Relaxed structures: CsGaOSe

Hydrostatic pressure was applied to CsGaOSe. The atoms and the lattice relaxed at each pressure.

CsGaOSe (Pmm2), unstable to distortion according to a learned potential, relaxed in r2SCAN+D4 (VASP):
{"group": "Pmm2", "cell": {"a": 3.439, "b": 4.006, "c": 7.308}, "sites": [["Cs", "1d", 0.5, 0.5, 0.5656], ["Ga", "1a", 0, 0, 0.9703], ["O", "1c", 0.5, 0, 0.8404], ["Se", "1b", 0, 0.5, 0.1536]]}

CsGaOSe (Pmm2), unstable to distortion according to a learned potential, relaxed in PBE (CP2K):
{"group": "Pmm2", "cell": {"a": 3.484, "b": 4.142, "c": 7.403}, "sites": [["Cs", "1d", 0.5, 0.5, 0.5696], ["Ga", "1a", 0, 0, 0.9699], ["O", "1c", 0.5, 0, 0.8379], ["Se", "1b", 0, 0.5, 0.1526]]}

CsGaOSe (Pmm2), at 1 GPa, relaxed in PBE (CP2K):
{"group": "Pmm2", "cell": {"a": 3.464, "b": 4.081, "c": 7.359}, "sites": [["Cs", "1d", 0.5, 0.5, 0.5675], ["Ga", "1a", 0, 0, 0.97], ["O", "1c", 0.5, 0, 0.8372], ["Se", "1b", 0, 0.5, 0.1552]]}

CsGaOSe (Pmm2), at 2 GPa, relaxed in PBEsol (VASP):
{"group": "Pmm2", "cell": {"a": 3.365, "b": 3.934, "c": 7.217}, "sites": [["Cs", "1d", 0.5, 0.5, 0.5646], ["Ga", "1a", 0, 0, 0.9697], ["O", "1c", 0.5, 0, 0.8358], ["Se", "1b", 0, 0.5, 0.1598]]}

CsGaOSe (Pmm2), at 2 GPa, relaxed in PBE (CP2K):
{"group": "Pmm2", "cell": {"a": 3.444, "b": 4.033, "c": 7.32}, "sites": [["Cs", "1d", 0.5, 0.5, 0.566], ["Ga", "1a", 0, 0, 0.9701], ["O", "1c", 0.5, 0, 0.8365], ["Se", "1b", 0, 0.5, 0.1573]]}

CsGaOSe (Pmm2), at 4 GPa, relaxed in PBEsol (VASP):
{"group": "Pmm2", "cell": {"a": 3.314, "b": 3.831, "c": 7.228}, "sites": [["Cs", "1d", 0.5, 0.5, 0.5614], ["Ga", "1a", 0, 0, 0.9697], ["O", "1c", 0.5, 0, 0.835], ["Se", "1b", 0, 0.5, 0.1637]]}

CsGaOSe (Pmm2), at 4 GPa, relaxed in r2SCAN+D4 (VASP):
{"group": "Pmm2", "cell": {"a": 3.359, "b": 3.857, "c": 7.21}, "sites": [["Cs", "1d", 0.5, 0.5, 0.5613], ["Ga", "1a", 0, 0, 0.9708], ["O", "1c", 0.5, 0, 0.8375], ["Se", "1b", 0, 0.5, 0.1602]]}

CsGaOSe (Pmm2), at 4 GPa, relaxed in PBE (CP2K):
{"group": "Pmm2", "cell": {"a": 3.405, "b": 3.946, "c": 7.267}, "sites": [["Cs", "1d", 0.5, 0.5, 0.5634], ["Ga", "1a", 0, 0, 0.9703], ["O", "1c", 0.5, 0, 0.8353], ["Se", "1b", 0, 0.5, 0.1609]]}
